Relaxed structures from a DFT study of interstitial H at the metastable form of the coincidence interface of Al3Sc(111) with N-terminated wurtzite AlN(000-1)

They can include metastable forms and reference structures, such as a clean host or a free molecule. Learned potentials proposed many of the starting structures, and made any amorphous part.

A slab (Al133HN52Sc27, net moment 5.5 μB), relaxed in r2SCAN with the first 42 atoms held:
213
Lattice="11.5584 0 0 -5.7792 10.0099 0 0 0 37.69" pbc="T T F"
N 8.051 0.807 13.53
N -0.331 1.564 13.531
Al 9.42 2.101 13.467
N 8.975 3.933 13.534
N 4.977 0.054 13.588
N 2.796 2.352 13.649
N 5.889 3.166 13.575
N 0.543 4.616 13.584
N 3.635 5.432 13.571
N -1.694 6.969 13.589
N 1.389 7.705 13.645
N 4.478 8.525 13.577
N -3.926 9.286 13.589
N 6.724 6.248 13.651
Al 3.196 0.533 14.184
Al 6.301 1.373 14.181
Al 0.986 2.839 14.209
Al 4.128 3.683 14.192
Al 7.207 4.435 14.203
Al -1.216 5.163 14.187
Al 1.875 5.885 14.189
Al 4.902 6.737 14.185
Al -3.457 7.501 14.184
Al -0.384 8.271 14.18
Al 2.717 9.033 14.196
Al 5.828 9.775 14.185
Al -2.169 7.077 16.733
Al -3.611 9.604 16.727
Al -0.705 9.588 16.729
Al 6.504 2.029 16.802
Al 0.692 2.117 16.83
Sc 3.564 2.085 16.826
Al 5.026 4.549 16.766
Al 7.94 4.536 16.832
Al -0.761 4.61 16.803
Al 2.16 4.64 16.764
Sc 6.538 7.043 16.824
Sc 0.753 7.132 16.829
Al 3.672 7.075 16.76
Al 2.222 9.6 16.828
Al 5.111 9.616 16.797
Sc 9.395 2.08 16.916
H 9.416 2.116 5.397
N 9.417 2.098 6.422
N 4.977 6.716 6.539
N -0.371 8.252 6.539
N 3.2 0.553 6.562
N 0.956 2.853 6.623
N 4.09 3.632 6.561
N 7.204 4.398 6.641
N 1.854 5.934 6.565
N -3.476 7.482 6.567
N 2.751 9.026 6.597
N 6.32 1.319 6.668
N -1.259 5.164 6.684
N 5.85 9.807 6.675
Al 5.027 0.018 6.872
Al 8.057 0.839 6.94
Al -0.335 1.576 6.923
Al 2.695 2.366 6.884
Al 5.917 3.102 6.887
Al 8.962 3.929 6.932
Al 0.483 4.611 6.886
Al 3.683 5.474 6.879
Al 6.71 6.163 6.863
Al -1.648 6.957 6.877
Al 1.353 7.752 6.879
Al 4.58 8.487 6.871
Al -3.969 9.294 6.899
N 4.938 0.032 8.842
N 2.791 2.33 8.819
N 3.619 5.411 8.821
N 6.763 6.253 8.831
N -1.728 6.995 8.847
N 1.425 7.734 8.817
N 4.477 8.498 8.841
N -3.882 9.282 8.837
N 8.126 0.812 8.892
N -0.407 1.609 8.912
N 5.817 3.157 8.85
N 8.972 3.839 8.916
N 0.57 4.693 8.851
Al 6.277 1.339 9.147
Al 5.845 9.784 9.141
Al 0.991 2.878 9.179
Al 7.178 4.432 9.184
Al -1.24 5.184 9.152
Al 4.967 6.716 9.219
Al -0.379 8.256 9.228
Al 3.204 0.55 9.312
Al 4.073 3.633 9.309
Al 1.867 5.951 9.307
Al -3.472 7.496 9.313
Al 2.742 9.004 9.301
Al 9.418 2.092 9.392
N 6.274 1.342 11.148
N 5.867 9.757 11.147
N 3.185 0.561 11.232
N 1.021 2.866 11.166
N 4.077 3.643 11.223
N 7.169 4.452 11.172
N -1.223 5.2 11.156
N 1.864 5.949 11.222
N 4.96 6.716 11.184
N -3.476 7.487 11.235
N -0.356 8.261 11.195
N 2.717 8.993 11.216
N 9.413 2.094 11.382
Al 4.971 0.049 11.638
Al 7.992 0.754 11.592
Al -0.258 1.545 11.559
Al 5.87 3.143 11.631
Al 8.95 4.006 11.562
Al 0.533 4.646 11.635
Al -1.685 6.974 11.639
Al 4.516 8.509 11.637
Al 2.77 2.359 11.684
Al 3.64 5.439 11.66
Al 6.726 6.227 11.66
Al 1.392 7.718 11.686
Al -3.929 9.279 11.656
Sc 0.758 0.44 19.227
Al 3.627 0.398 19.17
Sc 6.515 0.378 19.221
Al 9.421 0.395 19.202
Al -0.713 2.943 19.204
Al 2.159 2.945 19.174
Al 5.07 2.906 19.156
Al 7.927 2.907 19.204
Sc -2.196 5.431 19.223
Al 0.718 5.42 19.154
Sc 3.62 5.42 19.227
Al 6.493 5.392 19.173
Al -3.596 7.936 19.171
Al -0.731 7.923 19.171
Al 2.206 7.92 19.173
Al 5.074 7.932 19.153
Sc 3.632 8.749 21.549
Al -0.703 1.249 21.567
Al 5.065 1.241 21.562
Al 7.952 1.24 21.564
Al 2.18 1.252 21.567
Sc 6.503 3.746 21.552
Al -2.164 3.76 21.566
Sc 0.732 3.76 21.55
Al 3.619 3.755 21.566
Al 5.066 6.247 21.564
Al -3.609 6.255 21.56
Al -0.718 6.258 21.554
Al 2.183 6.253 21.559
Al -5.038 8.76 21.562
Sc -2.158 8.755 21.551
Al 0.733 8.753 21.559
Al 0.735 2.078 23.923
Sc 3.626 2.08 23.949
Al 6.51 2.079 23.919
Sc 9.402 2.083 23.93
Al -0.712 4.587 23.921
Al 2.178 4.587 23.92
Al 5.073 4.581 23.924
Al 7.956 4.582 23.921
Al -2.157 7.092 23.926
Sc 0.729 7.088 23.929
Al 3.629 7.08 23.913
Sc 6.52 7.085 23.935
Al -3.592 9.588 23.932
Al -0.718 9.586 23.925
Al 2.172 9.59 23.914
Al 5.076 9.589 23.921
Sc 0.735 0.41 26.294
Al 3.63 0.402 26.336
Sc 6.508 0.413 26.254
Al 9.397 0.431 26.284
Al -0.714 2.92 26.287
Al 2.177 2.916 26.302
Al 5.083 2.91 26.31
Al 7.958 2.918 26.3
Sc -2.149 5.424 26.259
Al 0.731 5.429 26.302
Sc 3.641 5.419 26.276
Al 6.526 5.417 26.312
Al -3.581 7.93 26.321
Al -0.718 7.922 26.332
Al 2.158 7.915 26.274
Al 5.081 7.92 26.28
Al 8.019 1.272 28.634
Al 9.37 3.742 28.603
Sc 0.714 3.761 28.646
Al 2.245 6.202 28.601
Sc 3.606 8.737 28.568
Al -0.701 1.233 28.67
Al 2.146 1.239 28.692
Al 5.151 1.196 28.749
Sc 6.489 3.737 28.691
Al 3.633 3.764 28.666
Al -3.575 6.246 28.677
Al 5.079 6.246 28.69
Al -0.731 6.268 28.714
Al 0.736 8.714 28.651
Al -5.047 8.773 28.715
Sc -2.179 8.779 28.807
Al 0.964 7.033 30.805
Al 9.548 2.246 30.912
Al 0.753 2.09 31.035
Sc 3.624 2.087 30.968
Al 2.274 4.604 31.002
Al 8.304 4.697 30.994
Al 3.686 7.122 31.033
Sc 6.64 7.061 31.043
Al 5.016 9.643 31.041
Sc 2.033 9.78 31.048
Al 4.959 4.713 31.089
Al -3.846 9.746 31.151

A slab (Al133N52Sc27, net moment 6.5 μB), relaxed in r2SCAN with the first 42 atoms held:
212
Lattice="11.5584 0 0 -5.7792 10.0099 0 0 0 37.69" pbc="T T F"
N 8.051 0.807 13.53
N -0.331 1.564 13.531
Al 9.42 2.101 13.467
N 8.975 3.933 13.534
N 4.977 0.054 13.588
N 2.796 2.352 13.649
N 5.889 3.166 13.575
N 0.543 4.616 13.584
N 3.635 5.432 13.571
N -1.694 6.969 13.589
N 1.389 7.705 13.645
N 4.478 8.525 13.577
N -3.926 9.286 13.589
N 6.724 6.248 13.651
Al 3.196 0.533 14.184
Al 6.301 1.373 14.181
Al 0.986 2.839 14.209
Al 4.128 3.683 14.192
Al 7.207 4.435 14.203
Al -1.216 5.163 14.187
Al 1.875 5.885 14.189
Al 4.902 6.737 14.185
Al -3.457 7.501 14.184
Al -0.384 8.271 14.18
Al 2.717 9.033 14.196
Al 5.828 9.775 14.185
Al -2.169 7.077 16.733
Al -3.611 9.604 16.727
Al -0.705 9.588 16.729
Al 6.504 2.029 16.802
Al 0.692 2.117 16.83
Sc 3.564 2.085 16.826
Al 5.026 4.549 16.766
Al 7.94 4.536 16.832
Al -0.761 4.61 16.803
Al 2.16 4.64 16.764
Sc 6.538 7.043 16.824
Sc 0.753 7.132 16.829
Al 3.672 7.075 16.76
Al 2.222 9.6 16.828
Al 5.111 9.616 16.797
Sc 9.395 2.08 16.916
N 4.975 6.719 6.539
N -0.37 8.254 6.54
N 3.2 0.553 6.562
N 9.42 2.102 6.649
N 0.964 2.853 6.627
N 4.094 3.634 6.561
N 7.202 4.404 6.64
N 1.854 5.933 6.563
N -3.475 7.482 6.567
N 2.749 9.024 6.599
N 6.316 1.319 6.667
N -1.257 5.17 6.685
N 5.854 9.803 6.681
Al 5.025 0.018 6.871
Al 8.045 0.827 6.947
Al -0.318 1.572 6.917
Al 2.701 2.367 6.884
Al 5.92 3.104 6.885
Al 8.96 3.946 6.928
Al 0.484 4.61 6.884
Al 3.683 5.475 6.878
Al 6.708 6.169 6.862
Al -1.647 6.962 6.876
Al 1.352 7.75 6.878
Al 4.579 8.49 6.87
Al -3.965 9.293 6.9
N 4.937 0.033 8.842
N 2.795 2.331 8.819
N 5.818 3.159 8.849
N 0.572 4.694 8.85
N 3.619 5.411 8.821
N 6.762 6.255 8.83
N -1.728 6.998 8.847
N 1.424 7.73 8.817
N 4.476 8.497 8.842
N -3.88 9.28 8.838
N 8.113 0.802 8.914
N -0.396 1.606 8.931
N 8.968 3.853 8.934
Al 5.848 9.778 9.14
Al 6.269 1.341 9.154
Al 0.998 2.881 9.18
Al 7.172 4.436 9.191
Al -1.235 5.191 9.155
Al 4.966 6.716 9.22
Al -0.378 8.257 9.228
Al 3.203 0.55 9.314
Al 4.074 3.634 9.309
Al 1.868 5.95 9.308
Al -3.47 7.495 9.314
Al 2.741 8.996 9.306
Al 9.416 2.092 9.364
N 5.867 9.755 11.147
N 3.184 0.561 11.233
N 6.271 1.344 11.151
N 1.022 2.867 11.167
N 4.077 3.644 11.223
N 7.167 4.453 11.174
N -1.222 5.201 11.157
N 1.864 5.949 11.223
N 4.96 6.715 11.185
N -3.476 7.487 11.236
N -0.356 8.261 11.196
N 2.717 8.99 11.219
N 9.412 2.094 11.378
Al 4.971 0.049 11.64
Al 7.995 0.756 11.586
Al -0.262 1.546 11.55
Al 5.869 3.144 11.634
Al 8.952 4.002 11.556
Al 0.533 4.646 11.636
Al -1.685 6.974 11.64
Al 4.516 8.508 11.638
Al 2.771 2.359 11.685
Al 3.64 5.439 11.661
Al 6.726 6.228 11.663
Al 1.391 7.717 11.687
Al -3.929 9.279 11.657
Sc 0.758 0.44 19.227
Al 3.628 0.398 19.17
Sc 6.516 0.378 19.221
Al 9.421 0.395 19.203
Al -0.712 2.943 19.204
Al 2.159 2.945 19.174
Al 5.07 2.906 19.156
Al 7.928 2.907 19.205
Sc -2.196 5.431 19.223
Al 0.718 5.42 19.154
Sc 3.62 5.42 19.227
Al 6.494 5.392 19.174
Al -3.596 7.936 19.171
Al -0.731 7.923 19.171
Al 2.207 7.92 19.173
Al 5.074 7.932 19.153
Sc 3.633 8.749 21.549
Al -0.702 1.249 21.567
Al 5.066 1.242 21.562
Al 7.953 1.24 21.564
Al 2.181 1.252 21.567
Sc 6.504 3.746 21.552
Al -2.163 3.76 21.566
Sc 0.733 3.761 21.55
Al 3.62 3.755 21.566
Al 5.067 6.247 21.564
Al -3.608 6.255 21.56
Al -0.717 6.258 21.554
Al 2.183 6.253 21.56
Al -5.037 8.761 21.562
Sc -2.157 8.756 21.551
Al 0.734 8.753 21.559
Al 0.736 2.078 23.923
Sc 3.627 2.081 23.949
Al 6.511 2.08 23.919
Sc 9.403 2.084 23.93
Al -0.711 4.587 23.922
Al 2.179 4.588 23.92
Al 5.075 4.581 23.923
Al 7.957 4.582 23.921
Al -2.155 7.093 23.926
Sc 0.73 7.089 23.93
Al 3.63 7.08 23.913
Sc 6.521 7.085 23.935
Al -3.591 9.588 23.932
Al -0.717 9.586 23.926
Al 2.173 9.591 23.914
Al 5.077 9.589 23.921
Sc 0.737 0.41 26.294
Al 3.631 0.402 26.336
Sc 6.51 0.413 26.254
Al 9.399 0.431 26.285
Al -0.712 2.92 26.288
Al 2.178 2.916 26.302
Al 5.085 2.91 26.309
Al 7.959 2.918 26.3
Sc -2.147 5.425 26.259
Al 0.733 5.429 26.302
Sc 3.642 5.419 26.276
Al 6.528 5.417 26.312
Al -3.579 7.93 26.321
Al -0.716 7.923 26.332
Al 2.16 7.915 26.274
Al 5.083 7.92 26.28
Al 8.021 1.271 28.636
Al 9.372 3.743 28.603
Sc 0.716 3.761 28.647
Al 2.248 6.202 28.6
Sc 3.609 8.737 28.568
Al -0.698 1.233 28.669
Al 2.149 1.239 28.692
Al 5.152 1.196 28.748
Sc 6.49 3.736 28.691
Al 3.635 3.763 28.665
Al -3.573 6.245 28.677
Al 5.082 6.245 28.691
Al -0.729 6.269 28.714
Al 0.738 8.715 28.652
Al -5.045 8.773 28.716
Sc -2.177 8.778 28.806
Al 0.969 7.032 30.805
Al 9.553 2.245 30.911
Al 0.758 2.09 31.034
Sc 3.628 2.087 30.969
Al 2.279 4.604 31.001
Al 8.305 4.694 30.994
Al 3.69 7.122 31.034
Sc 6.644 7.061 31.045
Al 5.02 9.643 31.041
Al 4.964 4.712 31.093
Sc 2.038 9.778 31.05
Al -3.842 9.746 31.152

A slab (Al133HN52Sc27, net moment 6.4 μB), relaxed in r2SCAN with the first 42 atoms held:
213
Lattice="11.5584 0 0 -5.7792 10.0099 0 0 0 37.69" pbc="T T F"
N 8.051 0.807 13.53
N -0.331 1.564 13.531
Al 9.42 2.101 13.467
N 8.975 3.933 13.534
N 4.977 0.054 13.588
N 2.796 2.352 13.649
N 5.889 3.166 13.575
N 0.543 4.616 13.584
N 3.635 5.432 13.571
N -1.694 6.969 13.589
N 1.389 7.705 13.645
N 4.478 8.525 13.577
N -3.926 9.286 13.589
N 6.724 6.248 13.651
Al 3.196 0.533 14.184
Al 6.301 1.373 14.181
Al 0.986 2.839 14.209
Al 4.128 3.683 14.192
Al 7.207 4.435 14.203
Al -1.216 5.163 14.187
Al 1.875 5.885 14.189
Al 4.902 6.737 14.185
Al -3.457 7.501 14.184
Al -0.384 8.271 14.18
Al 2.717 9.033 14.196
Al 5.828 9.775 14.185
Al -2.169 7.077 16.733
Al -3.611 9.604 16.727
Al -0.705 9.588 16.729
Al 6.504 2.029 16.802
Al 0.692 2.117 16.83
Sc 3.564 2.085 16.826
Al 5.026 4.549 16.766
Al 7.94 4.536 16.832
Al -0.761 4.61 16.803
Al 2.16 4.64 16.764
Sc 6.538 7.043 16.824
Sc 0.753 7.132 16.829
Al 3.672 7.075 16.76
Al 2.222 9.6 16.828
Al 5.111 9.616 16.797
Sc 9.395 2.08 16.916
N 3.197 0.56 6.543
N 4.081 3.641 6.535
N 1.849 5.937 6.541
N 4.965 6.726 6.502
N -3.476 7.491 6.543
N -0.372 8.258 6.521
N 6.308 1.321 6.555
N 0.954 2.855 6.594
N 7.194 4.409 6.556
N -1.257 5.18 6.567
N 2.743 9.027 6.561
N 5.851 9.805 6.62
Al 5.027 0.025 6.837
N 9.418 2.099 6.817
Al -1.645 6.962 6.844
Al 4.573 8.498 6.847
Al 8.044 0.843 6.875
Al -0.34 1.572 6.862
Al 2.69 2.372 6.865
Al 5.874 3.063 6.859
Al 9.017 3.919 6.877
Al 0.475 4.614 6.851
Al 3.677 5.483 6.854
Al 6.685 6.227 6.853
Al 1.35 7.754 6.86
Al -3.972 9.305 6.88
N 4.938 0.047 8.812
Al 9.409 2.093 8.836
N 2.8 2.338 8.8
N 5.852 3.176 8.799
N 0.547 4.694 8.818
N 3.613 5.411 8.801
N 6.763 6.225 8.794
N -1.725 6.995 8.816
N 1.422 7.725 8.798
N 4.479 8.503 8.818
N -3.885 9.273 8.817
N 8.06 0.766 8.89
N 8.932 3.927 8.89
N -0.351 1.591 8.97
Al 6.275 1.336 9.184
Al 0.999 2.885 9.186
Al -1.245 5.202 9.197
Al 4.957 6.719 9.205
Al -0.378 8.264 9.207
Al 5.85 9.776 9.172
Al 3.201 0.551 9.297
Al 4.082 3.639 9.289
Al 7.175 4.444 9.291
Al 1.856 5.946 9.293
Al -3.467 7.489 9.297
Al 2.735 8.998 9.297
N 3.184 0.56 11.219
N 6.266 1.353 11.15
N 1.027 2.88 11.163
N 4.085 3.642 11.205
N 7.165 4.453 11.204
N -1.225 5.2 11.16
N 1.861 5.949 11.211
N 4.963 6.714 11.171
N -3.479 7.484 11.22
N -0.361 8.263 11.181
N 2.719 8.991 11.211
N 5.865 9.748 11.152
Al 8.03 0.79 11.545
Al -0.317 1.567 11.457
N 9.405 2.106 11.456
Al 4.971 0.05 11.641
Al 8.966 3.957 11.553
Al 0.534 4.645 11.644
Al -1.687 6.975 11.644
Al 4.513 8.511 11.639
Al 2.766 2.359 11.68
Al 5.865 3.14 11.658
Al 3.638 5.439 11.653
Al 6.725 6.234 11.682
Al 1.392 7.724 11.68
Al -3.935 9.283 11.657
Sc 0.756 0.44 19.226
Al 3.627 0.399 19.17
Sc 6.516 0.378 19.221
Al 9.421 0.395 19.203
Al -0.712 2.944 19.206
Al 2.159 2.945 19.174
Al 5.071 2.906 19.154
Al 7.927 2.907 19.205
Sc -2.196 5.431 19.224
Al 0.717 5.419 19.154
Sc 3.62 5.42 19.226
Al 6.494 5.391 19.174
Al -3.595 7.937 19.172
Al -0.731 7.923 19.171
Al 2.206 7.92 19.173
Al 5.073 7.933 19.152
Al -0.701 1.248 21.568
Al 5.065 1.242 21.558
Al 7.953 1.24 21.564
Al 2.179 1.252 21.563
Sc 6.503 3.745 21.552
Al -2.163 3.761 21.568
Sc 0.732 3.761 21.553
Al 3.619 3.755 21.564
Al 5.067 6.248 21.566
Al -3.607 6.254 21.566
Al -0.719 6.256 21.557
Al 2.184 6.252 21.561
Sc 3.631 8.749 21.55
Al -5.038 8.758 21.564
Sc -2.157 8.755 21.552
Al 0.733 8.75 21.558
Al 0.736 2.081 23.924
Sc 3.622 2.079 23.939
Al 6.512 2.081 23.914
Sc 9.405 2.082 23.931
Al -0.713 4.588 23.929
Al 2.179 4.587 23.921
Al 5.072 4.585 23.919
Al 7.96 4.587 23.921
Al -2.159 7.089 23.931
Sc 0.732 7.086 23.93
Al 3.629 7.081 23.914
Sc 6.517 7.088 23.947
Al -3.594 9.584 23.927
Al -0.72 9.582 23.922
Al 2.175 9.587 23.915
Al 5.075 9.588 23.921
Sc 6.516 0.41 26.238
Sc 0.737 0.411 26.282
Al 3.624 0.397 26.321
Al 9.406 0.42 26.291
Al -0.719 2.912 26.301
Al 2.18 2.914 26.302
Al 5.071 2.91 26.286
Al 7.962 2.92 26.287
Sc -2.144 5.417 26.289
Al 0.736 5.437 26.313
Sc 3.638 5.421 26.276
Al 6.529 5.419 26.31
Al -3.579 7.925 26.331
Al -0.721 7.917 26.321
Al 2.172 7.915 26.281
Al 5.069 7.93 26.306
Al 5.053 1.239 28.625
Al 8.018 1.314 28.567
Sc 6.467 3.72 28.637
Sc 0.714 3.761 28.64
Al 2.234 6.21 28.627
Al 0.701 8.684 28.577
Sc 3.571 8.765 28.643
Al -0.692 1.239 28.668
Al 2.142 1.242 28.704
Al 9.363 3.749 28.667
Al 3.619 3.762 28.678
Al -3.558 6.223 28.718
Al 5.074 6.25 28.674
Al -5.053 8.782 28.704
Al -0.709 6.267 28.763
Sc -2.174 8.778 28.81
Al 1.018 7.233 30.815
Sc 6.679 0.366 30.886
Al 9.377 2.082 30.883
Sc 3.739 2.008 31.028
Al 0.72 2.066 31.025
Al 2.27 4.619 30.998
Al 3.732 7.051 31.024
Sc 6.634 7.076 31.038
Al 5.077 9.627 31.021
Al 8.048 4.534 31.057
Al 5.002 4.683 31.058
Al -3.818 9.737 31.15
H 5.288 1.195 31.966

A slab (Al133N52Sc27, net moment 5.6 μB), relaxed in r2SCAN with the first 42 atoms held:
212
Lattice="11.5584 0 0 -5.7792 10.0099 0 0 0 37.69" pbc="T T F"
N 8.051 0.807 13.53
N -0.331 1.564 13.531
Al 9.42 2.101 13.467
N 8.975 3.933 13.534
N 4.977 0.054 13.588
N 2.796 2.352 13.649
N 5.889 3.166 13.575
N 0.543 4.616 13.584
N 3.635 5.432 13.571
N -1.694 6.969 13.589
N 1.389 7.705 13.645
N 4.478 8.525 13.577
N -3.926 9.286 13.589
N 6.724 6.248 13.651
Al 3.196 0.533 14.184
Al 6.301 1.373 14.181
Al 0.986 2.839 14.209
Al 4.128 3.683 14.192
Al 7.207 4.435 14.203
Al -1.216 5.163 14.187
Al 1.875 5.885 14.189
Al 4.902 6.737 14.185
Al -3.457 7.501 14.184
Al -0.384 8.271 14.18
Al 2.717 9.033 14.196
Al 5.828 9.775 14.185
Al -2.169 7.077 16.733
Al -3.611 9.604 16.727
Al -0.705 9.588 16.729
Al 6.504 2.029 16.802
Al 0.692 2.117 16.83
Sc 3.564 2.085 16.826
Al 5.026 4.549 16.766
Al 7.94 4.536 16.832
Al -0.761 4.61 16.803
Al 2.16 4.64 16.764
Sc 6.538 7.043 16.824
Sc 0.753 7.132 16.829
Al 3.672 7.075 16.76
Al 2.222 9.6 16.828
Al 5.111 9.616 16.797
Sc 9.395 2.08 16.916
N 3.197 0.56 6.543
N 4.081 3.641 6.535
N 1.849 5.937 6.542
N 4.965 6.726 6.502
N -3.476 7.491 6.544
N -0.372 8.258 6.521
N 6.308 1.321 6.555
N 0.954 2.855 6.593
N 7.194 4.409 6.556
N -1.257 5.18 6.567
N 2.743 9.027 6.561
N 5.852 9.805 6.619
Al 5.026 0.025 6.837
N 9.418 2.099 6.816
Al -1.645 6.962 6.844
Al 4.573 8.498 6.846
Al 8.044 0.843 6.875
Al -0.34 1.572 6.862
Al 2.69 2.372 6.865
Al 5.874 3.063 6.859
Al 9.017 3.919 6.877
Al 0.475 4.614 6.851
Al 3.677 5.483 6.854
Al 6.685 6.227 6.853
Al 1.35 7.754 6.86
Al -3.972 9.305 6.88
N 4.938 0.047 8.812
Al 9.409 2.093 8.835
N 2.8 2.338 8.8
N 5.852 3.176 8.799
N 0.547 4.694 8.817
N 3.613 5.411 8.801
N 6.763 6.225 8.794
N -1.725 6.995 8.816
N 1.422 7.725 8.798
N 4.479 8.503 8.818
N -3.885 9.273 8.816
N 8.06 0.766 8.89
N 8.932 3.927 8.89
N -0.351 1.591 8.97
Al 6.275 1.336 9.184
Al 0.999 2.885 9.186
Al -1.245 5.202 9.196
Al 4.957 6.719 9.205
Al -0.378 8.264 9.207
Al 5.85 9.776 9.172
Al 3.201 0.551 9.297
Al 4.082 3.639 9.289
Al 7.175 4.444 9.291
Al 1.856 5.946 9.293
Al -3.467 7.489 9.297
Al 2.735 8.998 9.297
N 3.184 0.56 11.219
N 6.266 1.353 11.15
N 1.027 2.88 11.163
N 4.085 3.642 11.205
N 7.165 4.452 11.204
N -1.225 5.2 11.16
N 1.861 5.949 11.211
N 4.963 6.714 11.171
N -3.479 7.484 11.22
N -0.361 8.263 11.181
N 2.719 8.991 11.211
N 5.865 9.748 11.152
Al 8.03 0.789 11.545
Al -0.317 1.567 11.457
N 9.405 2.106 11.456
Al 4.971 0.05 11.641
Al 8.966 3.957 11.552
Al 0.534 4.645 11.644
Al -1.687 6.975 11.644
Al 4.513 8.511 11.639
Al 2.766 2.359 11.68
Al 5.865 3.14 11.658
Al 3.638 5.439 11.653
Al 6.725 6.234 11.682
Al 1.392 7.724 11.68
Al -3.935 9.283 11.657
Sc 0.756 0.44 19.226
Al 3.627 0.398 19.17
Sc 6.516 0.378 19.222
Al 9.42 0.395 19.203
Al -0.712 2.944 19.206
Al 2.159 2.944 19.174
Al 5.071 2.906 19.154
Al 7.928 2.907 19.205
Sc -2.197 5.431 19.223
Al 0.717 5.419 19.154
Sc 3.62 5.42 19.226
Al 6.493 5.392 19.174
Al -3.596 7.937 19.172
Al -0.732 7.923 19.171
Al 2.206 7.92 19.173
Al 5.073 7.933 19.153
Al -0.702 1.249 21.567
Al 5.065 1.242 21.559
Al 7.953 1.24 21.564
Al 2.179 1.252 21.564
Sc 6.503 3.745 21.553
Al -2.164 3.761 21.567
Sc 0.732 3.761 21.552
Al 3.619 3.756 21.564
Al 5.067 6.248 21.566
Al -3.608 6.255 21.565
Al -0.72 6.257 21.556
Al 2.183 6.252 21.56
Sc 3.63 8.749 21.551
Al -5.039 8.758 21.563
Sc -2.157 8.756 21.553
Al 0.733 8.751 21.558
Al 0.736 2.081 23.923
Sc 3.623 2.08 23.941
Al 6.511 2.082 23.919
Sc 9.404 2.083 23.93
Al -0.715 4.588 23.926
Al 2.179 4.586 23.92
Al 5.073 4.584 23.922
Al 7.957 4.587 23.92
Al -2.161 7.09 23.928
Sc 0.73 7.086 23.927
Al 3.628 7.081 23.914
Sc 6.516 7.088 23.946
Al -3.593 9.584 23.93
Al -0.72 9.583 23.927
Al 2.173 9.589 23.916
Al 5.075 9.588 23.92
Sc 0.737 0.412 26.281
Al 3.625 0.399 26.329
Sc 6.512 0.413 26.254
Al 9.405 0.419 26.285
Al -0.722 2.915 26.298
Al 2.177 2.916 26.298
Al 5.073 2.91 26.298
Al 7.959 2.925 26.287
Sc -2.148 5.419 26.28
Al 0.731 5.438 26.309
Sc 3.637 5.42 26.275
Al 6.526 5.419 26.315
Al -3.582 7.926 26.332
Al -0.728 7.917 26.317
Al 2.17 7.915 26.274
Al 5.069 7.929 26.309
Al 8.046 1.323 28.545
Sc 0.717 3.762 28.639
Al 2.229 6.213 28.614
Al 0.699 8.657 28.555
Sc 3.56 8.768 28.639
Al -0.694 1.24 28.662
Al 2.132 1.241 28.691
Al 5.058 1.238 28.675
Sc 6.471 3.718 28.663
Al 3.617 3.775 28.669
Al 9.367 3.761 28.658
Al -3.567 6.232 28.709
Al 5.069 6.251 28.68
Al -5.058 8.784 28.706
Al -0.721 6.262 28.752
Sc -2.173 8.78 28.822
Sc 6.813 0.289 30.817
Al 1.003 7.213 30.808
Al 9.385 2.113 30.879
Al 0.688 2.07 31.026
Sc 3.633 2.076 30.976
Al 2.254 4.651 30.999
Al 3.722 7.065 31.028
Sc 6.623 7.08 31.037
Al 5.052 9.631 31.023
Al 8.097 4.586 31.057
Al 4.988 4.68 31.09
Al -3.833 9.755 31.168
